Relaxed structures from a DFT study of Ru(C2H5)Cp(CO)2 adsorbed on Ru(10-11)

They can include metastable forms and reference structures, such as a clean host or a free molecule. Learned potentials proposed many of the starting structures, and made any amorphous part.

A slab (C9H10O2Ru97), relaxed in rev-vdW-DF2 with the first 48 atoms held:
118
Lattice="12.7002 0 0 -2.2867 12.4927 0 0 0 25" pbc="T T F"
Ru -0.196 1.928 6
Ru 6.154 1.928 6
Ru 1.54 4.01 6
Ru 7.89 4.01 6
Ru 3.275 6.092 6
Ru 9.625 6.092 6
Ru -1.339 8.174 6
Ru 5.011 8.174 6
Ru 0.396 10.256 6
Ru 6.746 10.256 6
Ru 2.132 12.338 6
Ru 8.482 12.338 6
Ru 2.401 1.528 6.343
Ru 8.751 1.528 6.343
Ru 4.136 3.61 6.343
Ru 10.486 3.61 6.343
Ru -0.478 5.692 6.343
Ru 5.872 5.692 6.343
Ru 1.257 7.774 6.343
Ru 7.607 7.774 6.343
Ru 2.993 9.856 6.343
Ru 9.343 9.856 6.343
Ru -1.622 11.938 6.343
Ru 4.728 11.938 6.343
Ru 4.419 1.61 8.058
Ru 10.769 1.61 8.058
Ru -0.196 3.692 8.058
Ru 6.154 3.692 8.058
Ru 1.54 5.774 8.058
Ru 7.89 5.774 8.058
Ru 3.275 7.856 8.058
Ru 9.625 7.856 8.058
Ru -1.339 9.939 8.058
Ru 5.011 9.939 8.058
Ru 0.396 12.021 8.058
Ru 6.746 12.021 8.058
Ru 0.665 1.21 8.401
Ru 7.015 1.21 8.401
Ru 2.401 3.292 8.401
Ru 8.751 3.292 8.401
Ru 4.136 5.374 8.401
Ru 10.486 5.374 8.401
Ru -0.478 7.456 8.401
Ru 5.872 7.456 8.401
Ru 1.257 9.539 8.401
Ru 7.607 9.539 8.401
Ru 2.993 11.621 8.401
Ru 9.343 11.621 8.401
Ru 9.028 1.306 10.13
Ru 4.412 3.383 10.149
Ru 10.759 3.373 10.128
Ru -0.197 5.452 10.146
Ru 3.263 9.631 10.147
Ru 9.617 9.635 10.143
Ru 4.998 11.721 10.14
Ru 2.666 1.305 10.155
Ru 6.147 5.464 10.155
Ru 1.536 7.542 10.153
Ru 7.873 7.555 10.166
Ru -1.346 11.717 10.156
Ru 5.259 0.892 10.466
Ru 11.616 0.891 10.485
Ru 0.652 2.976 10.486
Ru 7.015 2.981 10.474
Ru 2.401 5.061 10.479
Ru 8.744 5.082 10.484
Ru 4.132 7.148 10.484
Ru 10.475 7.151 10.477
Ru -0.505 9.236 10.491
Ru 5.857 9.238 10.493
Ru 1.239 11.302 10.49
Ru 7.589 11.305 10.504
Ru 7.286 0.989 12.121
Ru 9.059 3.031 12.133
Ru 2.718 3.058 12.141
Ru 4.454 5.113 12.147
Ru 10.818 5.099 12.132
Ru -0.15 7.176 12.13
Ru 1.566 9.275 12.146
Ru 3.28 11.368 12.129
Ru 0.983 0.993 12.161
Ru 6.164 7.189 12.152
Ru 7.933 9.292 12.211
Ru 9.667 11.383 12.219
Ru 3.566 0.595 12.417
Ru 5.271 2.661 12.43
Ru 7.012 4.73 12.428
Ru 0.68 4.755 12.429
Ru 2.403 6.827 12.426
Ru 8.748 6.759 12.428
Ru 10.561 8.827 12.448
Ru 4.114 8.895 12.418
Ru 9.883 0.546 12.502
Ru 11.625 2.72 12.506
Ru -0.42 10.989 12.464
Ru 5.844 10.987 12.487
C 11.546 0.327 13.631
C 9.019 9.485 13.923
O 12.376 1.291 13.972
H -0.986 10.337 14.427
H 4.949 11.086 14.391
O 9.745 8.62 14.487
Ru 8.292 11.26 14.574
H -0.885 12.176 14.624
C 5.92 11.213 14.932
H 8.42 0.961 15.032
C -1.133 11.219 15.113
C 6.456 12.475 15.382
H 6.375 9.115 15.588
C 6.557 10.182 15.7
C 10.177 11.222 15.727
H -0.368 11.065 15.896
H 10.069 10.315 16.334
H 10.094 12.107 16.373
C 7.423 12.216 16.391
C 7.472 10.788 16.596
H 10.265 0.473 16.948
H 8.085 10.268 17.326

A slab (C9H10O2Ru97), relaxed in rev-vdW-DF2 with the first 48 atoms held:
118
Lattice="12.7002 0 0 -2.2867 12.4927 0 0 0 25" pbc="T T F"
Ru -0.196 1.928 6
Ru 6.154 1.928 6
Ru 1.54 4.01 6
Ru 7.89 4.01 6
Ru 3.275 6.092 6
Ru 9.625 6.092 6
Ru -1.339 8.174 6
Ru 5.011 8.174 6
Ru 0.396 10.256 6
Ru 6.746 10.256 6
Ru 2.132 12.338 6
Ru 8.482 12.338 6
Ru 2.401 1.528 6.343
Ru 8.751 1.528 6.343
Ru 4.136 3.61 6.343
Ru 10.486 3.61 6.343
Ru -0.478 5.692 6.343
Ru 5.872 5.692 6.343
Ru 1.257 7.774 6.343
Ru 7.607 7.774 6.343
Ru 2.993 9.856 6.343
Ru 9.343 9.856 6.343
Ru -1.622 11.938 6.343
Ru 4.728 11.938 6.343
Ru 4.419 1.61 8.058
Ru 10.769 1.61 8.058
Ru -0.196 3.692 8.058
Ru 6.154 3.692 8.058
Ru 1.54 5.774 8.058
Ru 7.89 5.774 8.058
Ru 3.275 7.856 8.058
Ru 9.625 7.856 8.058
Ru -1.339 9.939 8.058
Ru 5.011 9.939 8.058
Ru 0.396 12.021 8.058
Ru 6.746 12.021 8.058
Ru 0.665 1.21 8.401
Ru 7.015 1.21 8.401
Ru 2.401 3.292 8.401
Ru 8.751 3.292 8.401
Ru 4.136 5.374 8.401
Ru 10.486 5.374 8.401
Ru -0.478 7.456 8.401
Ru 5.872 7.456 8.401
Ru 1.257 9.539 8.401
Ru 7.607 9.539 8.401
Ru 2.993 11.621 8.401
Ru 9.343 11.621 8.401
Ru 9.031 1.288 10.148
Ru -0.211 5.465 10.148
Ru 6.153 5.463 10.134
Ru 1.529 7.554 10.143
Ru 7.888 7.553 10.14
Ru 3.271 9.636 10.136
Ru 4.999 11.704 10.135
Ru 2.678 1.302 10.157
Ru 4.404 3.384 10.169
Ru 10.764 3.377 10.156
Ru 9.61 9.633 10.159
Ru -1.345 11.711 10.151
Ru 5.271 0.921 10.5
Ru 11.629 0.893 10.482
Ru 0.658 2.982 10.483
Ru 7.002 2.981 10.481
Ru 2.378 5.068 10.477
Ru 8.73 5.065 10.479
Ru 10.471 7.141 10.48
Ru 4.124 7.153 10.481
Ru -0.498 9.224 10.47
Ru 5.86 9.225 10.482
Ru 1.259 11.31 10.48
Ru 7.595 11.303 10.492
Ru 0.978 0.948 12.147
Ru 7.345 0.933 12.141
Ru 9.073 3.02 12.129
Ru 10.787 5.116 12.146
Ru -0.185 7.205 12.134
Ru 1.532 9.309 12.129
Ru 3.301 11.35 12.14
Ru 9.663 11.381 12.146
Ru 2.694 3.024 12.15
Ru 4.442 5.148 12.158
Ru 6.207 7.223 12.186
Ru 7.928 9.305 12.177
Ru 3.536 0.568 12.43
Ru 9.906 0.592 12.428
Ru 11.632 2.66 12.429
Ru 0.645 4.731 12.418
Ru 8.801 6.83 12.428
Ru 10.501 8.909 12.426
Ru -0.484 10.992 12.433
Ru 5.29 2.618 12.472
Ru 7.096 4.708 12.452
Ru 2.355 6.819 12.454
Ru 4.123 8.842 12.515
Ru 5.864 11.042 12.51
C 5.786 8.615 13.624
C 5.444 5.126 13.863
O 6.611 9.588 13.959
O 5.978 4.084 14.368
H 1.689 6.699 14.621
H 7.612 6.839 14.568
Ru 4.893 6.985 14.564
H 2.775 9.135 15.135
C 2.619 6.892 15.18
C 6.924 6.804 15.439
C 3.156 8.184 15.503
H 6.97 5.781 15.838
H 3.213 4.838 15.863
C 3.367 5.914 15.908
H 7.276 8.858 16.102
C 4.234 8.003 16.419
C 7.363 7.827 16.469
C 4.354 6.59 16.678
H 8.428 7.657 16.708
H 4.822 8.795 16.872
H 5.059 6.12 17.357
H 6.812 7.743 17.419

A slab (C9H10O2Ru97), relaxed in rev-vdW-DF2 with the first 48 atoms held:
118
Lattice="12.7002 0 0 -2.2867 12.4927 0 0 0 25" pbc="T T F"
Ru -0.196 1.928 6
Ru 6.154 1.928 6
Ru 1.54 4.01 6
Ru 7.89 4.01 6
Ru 3.275 6.092 6
Ru 9.625 6.092 6
Ru -1.339 8.174 6
Ru 5.011 8.174 6
Ru 0.396 10.256 6
Ru 6.746 10.256 6
Ru 2.132 12.338 6
Ru 8.482 12.338 6
Ru 2.401 1.528 6.343
Ru 8.751 1.528 6.343
Ru 4.136 3.61 6.343
Ru 10.486 3.61 6.343
Ru -0.478 5.692 6.343
Ru 5.872 5.692 6.343
Ru 1.257 7.774 6.343
Ru 7.607 7.774 6.343
Ru 2.993 9.856 6.343
Ru 9.343 9.856 6.343
Ru -1.622 11.938 6.343
Ru 4.728 11.938 6.343
Ru 4.419 1.61 8.058
Ru 10.769 1.61 8.058
Ru -0.196 3.692 8.058
Ru 6.154 3.692 8.058
Ru 1.54 5.774 8.058
Ru 7.89 5.774 8.058
Ru 3.275 7.856 8.058
Ru 9.625 7.856 8.058
Ru -1.339 9.939 8.058
Ru 5.011 9.939 8.058
Ru 0.396 12.021 8.058
Ru 6.746 12.021 8.058
Ru 0.665 1.21 8.401
Ru 7.015 1.21 8.401
Ru 2.401 3.292 8.401
Ru 8.751 3.292 8.401
Ru 4.136 5.374 8.401
Ru 10.486 5.374 8.401
Ru -0.478 7.456 8.401
Ru 5.872 7.456 8.401
Ru 1.257 9.539 8.401
Ru 7.607 9.539 8.401
Ru 2.993 11.621 8.401
Ru 9.343 11.621 8.401
Ru 2.681 1.302 10.148
Ru 4.414 3.379 10.149
Ru -0.195 5.457 10.147
Ru 1.53 7.542 10.147
Ru 3.268 9.631 10.147
Ru 9.632 9.616 10.143
Ru 5.002 11.714 10.138
Ru 9.032 1.288 10.158
Ru 10.754 3.379 10.15
Ru 6.14 5.465 10.152
Ru 7.888 7.544 10.171
Ru -1.341 11.718 10.175
Ru 5.279 0.89 10.479
Ru 11.632 0.895 10.482
Ru 0.66 2.978 10.482
Ru 7.015 2.981 10.476
Ru 2.397 5.062 10.479
Ru 8.742 5.069 10.489
Ru 4.126 7.145 10.481
Ru 10.471 7.138 10.458
Ru -0.488 9.241 10.483
Ru 5.862 9.232 10.493
Ru 1.245 11.307 10.483
Ru 7.592 11.279 10.499
Ru 0.988 1 12.144
Ru 7.315 0.962 12.145
Ru 2.705 3.05 12.141
Ru 9.047 3.045 12.143
Ru 4.436 5.122 12.147
Ru 10.811 5.112 12.128
Ru -0.173 7.198 12.126
Ru 6.155 7.181 12.143
Ru 1.56 9.279 12.139
Ru 3.277 11.365 12.145
Ru 7.888 9.28 12.238
Ru 9.671 11.361 12.16
Ru 3.56 0.603 12.419
Ru 9.906 0.596 12.435
Ru 5.279 2.66 12.423
Ru 11.621 2.669 12.419
Ru 0.664 4.744 12.431
Ru 6.989 4.723 12.422
Ru 2.389 6.824 12.427
Ru 4.097 8.89 12.416
Ru 8.763 6.775 12.474
Ru 10.502 8.854 12.462
Ru -0.396 10.997 12.483
Ru 5.83 11.01 12.462
C 10.421 10.497 13.899
C 7.199 9.813 14.044
H 9.06 5.981 14.383
O 6.167 10.257 14.547
O -1.249 10.997 14.452
H 7.617 12.443 14.516
H 11.681 0.319 14.695
Ru 9.009 9.261 14.718
C 9.138 6.906 15.005
H 11.355 7.291 14.998
C 8.495 12.458 15.219
C 10.376 7.515 15.418
H 7.046 7.153 15.775
C 8.099 7.417 15.844
C 8.691 11.104 15.876
H 10.516 0.728 15.973
C 10.096 8.414 16.484
H 7.805 10.871 16.481
H 9.576 11.152 16.528
C 8.68 8.348 16.743
H 10.825 9.011 17.025
H 8.149 8.899 17.515

A slab (C9H10O2Ru97), relaxed in rev-vdW-DF2 with the first 48 atoms held:
118
Lattice="12.7002 0 0 -2.2867 12.4927 0 0 0 25" pbc="T T F"
Ru -0.196 1.928 6
Ru 6.154 1.928 6
Ru 1.54 4.01 6
Ru 7.89 4.01 6
Ru 3.275 6.092 6
Ru 9.625 6.092 6
Ru -1.339 8.174 6
Ru 5.011 8.174 6
Ru 0.396 10.256 6
Ru 6.746 10.256 6
Ru 2.132 12.338 6
Ru 8.482 12.338 6
Ru 2.401 1.528 6.343
Ru 8.751 1.528 6.343
Ru 4.136 3.61 6.343
Ru 10.486 3.61 6.343
Ru -0.478 5.692 6.343
Ru 5.872 5.692 6.343
Ru 1.257 7.774 6.343
Ru 7.607 7.774 6.343
Ru 2.993 9.856 6.343
Ru 9.343 9.856 6.343
Ru -1.622 11.938 6.343
Ru 4.728 11.938 6.343
Ru 4.419 1.61 8.058
Ru 10.769 1.61 8.058
Ru -0.196 3.692 8.058
Ru 6.154 3.692 8.058
Ru 1.54 5.774 8.058
Ru 7.89 5.774 8.058
Ru 3.275 7.856 8.058
Ru 9.625 7.856 8.058
Ru -1.339 9.939 8.058
Ru 5.011 9.939 8.058
Ru 0.396 12.021 8.058
Ru 6.746 12.021 8.058
Ru 0.665 1.21 8.401
Ru 7.015 1.21 8.401
Ru 2.401 3.292 8.401
Ru 8.751 3.292 8.401
Ru 4.136 5.374 8.401
Ru 10.486 5.374 8.401
Ru -0.478 7.456 8.401
Ru 5.872 7.456 8.401
Ru 1.257 9.539 8.401
Ru 7.607 9.539 8.401
Ru 2.993 11.621 8.401
Ru 9.343 11.621 8.401
Ru 4.399 3.378 10.129
Ru 6.151 5.468 10.142
Ru 1.534 7.556 10.115
Ru 3.272 9.622 10.13
Ru -1.345 11.702 10.143
Ru 2.687 1.283 10.159
Ru 9.025 1.303 10.159
Ru 10.769 3.381 10.15
Ru -0.2 5.467 10.154
Ru 7.872 7.55 10.162
Ru 9.613 9.631 10.151
Ru 5.007 11.706 10.153
Ru 5.273 0.915 10.471
Ru 11.621 0.902 10.477
Ru 0.697 2.994 10.516
Ru 6.994 2.989 10.483
Ru 2.385 5.061 10.497
Ru 8.733 5.063 10.483
Ru 4.128 7.144 10.472
Ru 10.464 7.142 10.471
Ru -0.482 9.229 10.477
Ru 5.86 9.225 10.492
Ru 1.248 11.307 10.463
Ru 7.606 11.314 10.483
Ru 7.312 0.958 12.143
Ru 9.059 3.04 12.146
Ru 10.793 5.123 12.133
Ru -0.202 7.227 12.125
Ru 1.567 9.284 12.127
Ru 7.919 9.3 12.144
Ru 3.321 11.346 12.126
Ru 9.651 11.359 12.144
Ru 0.959 0.958 12.173
Ru 4.413 5.124 12.174
Ru 6.191 7.221 12.178
Ru 2.692 3.043 12.282
Ru 9.89 0.586 12.427
Ru 5.317 2.667 12.444
Ru 11.604 2.669 12.421
Ru 7.05 4.74 12.428
Ru 8.768 6.831 12.425
Ru 10.473 8.906 12.425
Ru -0.492 10.943 12.419
Ru 5.886 11.017 12.43
Ru 3.582 0.53 12.452
Ru 0.641 4.743 12.482
Ru 2.395 6.836 12.479
Ru 4.136 8.954 12.51
C 4.067 6.517 13.612
C 2.233 1.476 13.754
O 4.878 7.472 13.998
H 4.887 2.755 14.255
Ru 2.929 4.99 14.39
H 6.374 4.984 14.548
O 2.186 1.372 14.95
C 4.624 3.681 14.893
H -0.085 4.722 14.886
H 0.96 7.228 14.976
C 0.869 5.004 15.342
C 5.899 4.366 15.352
C 1.402 6.338 15.419
H 4.202 3.076 15.714
H 6.653 3.641 15.7
C 1.728 4.146 16.097
H 1.606 3.075 16.227
H 5.703 5.086 16.163
C 2.58 6.301 16.228
H 3.225 7.147 16.454
C 2.778 4.958 16.642
H 3.592 4.607 17.27
